Relaxed structures from a DFT study of a vacancy of As in GaAs (F-43m)

They can include metastable forms, forms that only their symmetry keeps from distorting, and reference structures, such as a clean host or a free molecule. Many lattices were held, and may come from another functional. Learned potentials proposed many of the starting structures, and made any amorphous part.

A supercell with the defect (107 As and 108 Ga atoms, charge +3), relaxed in r2SCAN:
215
Lattice="0 0 -17.0037 17.0042 0 0 0 -17.0043 0" pbc="T T T"
As 1.414 -15.59 -15.59
As 7.093 -15.599 -15.598
As 12.753 -15.588 -15.587
As 4.248 -12.756 -15.595
As 9.924 -12.758 -15.591
As 15.586 -12.756 -15.589
As 1.404 -9.911 -15.6
As 7.085 -9.918 -15.624
As 12.765 -9.927 -15.598
As 4.245 -7.079 -15.593
As 9.922 -7.082 -15.595
As 15.587 -7.082 -15.59
As 1.415 -4.249 -15.588
As 7.077 -4.238 -15.6
As 12.756 -4.248 -15.59
As 4.248 -1.417 -15.59
As 9.922 -1.416 -15.589
As 15.587 -1.416 -15.589
Ga 5.65 -14.208 -14.208
Ga 11.34 -14.174 -14.172
Ga 16.997 -14.18 -14.179
Ga 2.795 -11.354 -14.209
Ga 8.492 -11.326 -14.228
Ga 14.177 -11.339 -14.174
Ga 5.677 -8.511 -14.229
Ga 11.374 -8.483 -14.207
Ga 16.997 -8.5 -14.176
Ga 2.829 -5.664 -14.174
Ga 14.177 -5.658 -14.179
Ga 8.521 -5.629 -14.209
Ga 5.666 -2.827 -14.176
Ga 11.346 -2.827 -14.179
Ga 17.002 -2.832 -14.175
Ga 2.825 -0.007 -14.179
Ga 8.505 -0.007 -14.174
Ga 14.172 -0.002 -14.174
As 4.248 -15.595 -12.756
As 9.924 -15.592 -12.757
As 15.586 -15.589 -12.755
As 1.409 -12.756 -12.756
As 7.126 -12.785 -12.784
As 12.758 -12.758 -12.757
As 9.951 -9.96 -12.783
As 4.218 -9.877 -12.786
As 15.587 -9.919 -12.759
As 1.41 -7.079 -12.759
As 7.043 -7.052 -12.786
As 12.761 -7.082 -12.756
As 4.245 -4.244 -12.759
As 9.922 -4.243 -12.756
As 15.587 -4.248 -12.756
As 1.414 -1.417 -12.756
As 7.085 -1.417 -12.759
As 12.755 -1.416 -12.755
Ga 5.356 -11.647 -11.648
Ga 8.813 -8.189 -11.648
Ga 2.796 -14.208 -11.355
Ga 11.374 -5.63 -11.354
Ga 8.492 -14.229 -11.324
Ga 14.177 -14.176 -11.337
Ga 11.395 -11.326 -11.324
Ga 16.985 -11.348 -11.347
Ga 2.774 -8.511 -11.327
Ga 14.19 -8.491 -11.347
Ga 16.997 -5.662 -11.338
Ga 5.677 -5.608 -11.327
Ga 2.828 -2.827 -11.338
Ga 8.514 -2.815 -11.347
Ga 14.177 -2.827 -11.342
Ga 5.657 -0.019 -11.347
Ga 11.342 -0.007 -11.337
Ga 16.998 -0.007 -11.342
As 9.953 -12.787 -9.958
As 4.218 -7.052 -9.961
As 1.406 -15.599 -9.911
As 7.086 -15.626 -9.918
As 12.766 -15.6 -9.925
As 4.221 -12.785 -9.878
As 15.588 -12.76 -9.919
As 1.38 -9.919 -9.92
As 12.792 -9.92 -9.918
As 9.951 -7.055 -9.878
As 15.587 -7.079 -9.919
As 1.404 -4.238 -9.927
As 7.085 -4.214 -9.92
As 12.765 -4.24 -9.911
As 4.244 -1.417 -9.919
As 9.926 -1.418 -9.918
As 15.587 -1.417 -9.918
Ga 5.68 -14.229 -8.512
Ga 11.377 -14.211 -8.481
Ga 16.999 -14.176 -8.499
Ga 2.776 -11.326 -8.513
Ga 14.191 -11.349 -8.489
Ga 11.395 -8.514 -8.512
Ga 16.985 -8.491 -8.49
Ga 14.177 -5.664 -8.499
Ga 2.795 -5.629 -8.483
Ga 8.492 -5.61 -8.512
Ga 5.657 -2.815 -8.49
Ga 11.342 -2.829 -8.498
Ga 16.998 -2.828 -8.494
Ga 2.83 -0.006 -8.499
Ga 8.515 -0.021 -8.489
Ga 14.178 -0.008 -8.493
Ga 8.816 -11.65 -8.189
Ga 5.355 -8.189 -8.191
As 4.247 -15.592 -7.08
As 9.924 -15.597 -7.08
As 15.589 -15.59 -7.082
As 1.413 -12.758 -7.08
As 7.046 -12.787 -7.051
As 12.763 -12.758 -7.08
As 4.221 -9.96 -7.053
As 9.953 -9.88 -7.052
As 15.588 -9.92 -7.078
As 1.409 -7.082 -7.082
As 7.126 -7.054 -7.053
As 12.758 -7.081 -7.08
As 4.247 -4.243 -7.082
As 9.924 -4.247 -7.08
As 15.586 -4.249 -7.082
As 1.415 -1.416 -7.082
As 7.086 -1.418 -7.078
As 12.756 -1.419 -7.082
Ga 2.832 -14.174 -5.664
Ga 14.179 -14.182 -5.656
Ga 16.999 -11.34 -5.662
Ga 14.177 -8.501 -5.662
Ga 11.34 -5.666 -5.664
Ga 16.997 -5.659 -5.658
Ga 2.825 -2.827 -5.658
Ga 8.506 -2.829 -5.662
Ga 14.172 -2.834 -5.662
Ga 0 -0.002 -5.662
Ga 5.667 -0.007 -5.662
Ga 11.348 -0.009 -5.656
Ga 8.523 -14.211 -5.628
Ga 11.376 -11.357 -5.628
Ga 5.68 -11.326 -5.609
Ga 2.796 -8.484 -5.63
Ga 8.492 -8.514 -5.609
Ga 5.649 -5.63 -5.63
As 1.417 -15.588 -4.251
As 12.753 -4.251 -4.251
As 7.079 -15.6 -4.238
As 12.757 -15.591 -4.247
As 4.247 -12.758 -4.246
As 9.924 -12.758 -4.241
As 15.589 -12.756 -4.248
As 1.406 -9.927 -4.239
As 7.086 -9.92 -4.213
As 12.766 -9.913 -4.238
As 4.248 -7.082 -4.243
As 9.924 -7.081 -4.246
As 15.586 -7.083 -4.249
As 1.414 -4.248 -4.249
As 7.093 -4.24 -4.239
As 4.249 -1.416 -4.249
As 9.923 -1.419 -4.248
As 15.588 -1.417 -4.249
Ga 0 -14.176 -2.832
Ga 5.667 -14.176 -2.827
Ga 11.348 -14.182 -2.825
Ga 2.83 -11.339 -2.828
Ga 8.515 -11.349 -2.813
Ga 14.178 -11.345 -2.826
Ga 5.657 -8.491 -2.815
Ga 11.342 -8.501 -2.827
Ga 16.998 -8.496 -2.827
Ga 2.825 -5.658 -2.827
Ga 8.505 -5.664 -2.828
Ga 14.172 -5.664 -2.832
Ga 5.662 -2.827 -2.827
Ga 11.342 -2.834 -2.832
Ga 17.002 -2.831 -2.831
Ga 2.83 -0.002 -2.832
Ga 8.511 -0.008 -2.826
Ga 14.174 -0.004 -2.83
As 4.249 -15.589 -1.418
As 9.923 -15.59 -1.415
As 15.587 -15.589 -1.417
As 1.415 -12.756 -1.418
As 7.086 -12.76 -1.416
As 12.756 -12.756 -1.415
As 4.244 -9.919 -1.417
As 9.926 -9.92 -1.416
As 15.587 -9.92 -1.417
As 1.414 -7.082 -1.417
As 7.085 -7.079 -1.417
As 12.755 -7.083 -1.418
As 4.248 -4.248 -1.417
As 9.922 -4.249 -1.418
As 15.587 -4.249 -1.418
As 1.415 -1.416 -1.418
As 7.086 -1.417 -1.417
As 12.755 -1.417 -1.417
Ga 2.825 -14.18 -0.007
Ga 8.506 -14.176 -0.005
Ga 14.172 -14.176 -0.001
Ga 5.657 -11.348 -0.019
Ga 11.342 -11.34 -0.005
Ga 16.998 -11.344 -0.006
Ga 2.828 -8.5 -0.007
Ga 8.514 -8.491 -0.019
Ga 14.177 -8.496 -0.007
Ga 5.666 -5.662 -0.007
Ga 11.346 -5.659 -0.007
Ga 17.002 -5.663 -0.002
Ga 2.829 -2.832 -0.002
Ga 8.51 -2.828 -0.006
Ga 14.174 -2.831 -0.003
Ga 5.662 -0.007 -0.007
Ga 11.342 -0.002 -0.001
Ga 17.002 -0.003 -0.003
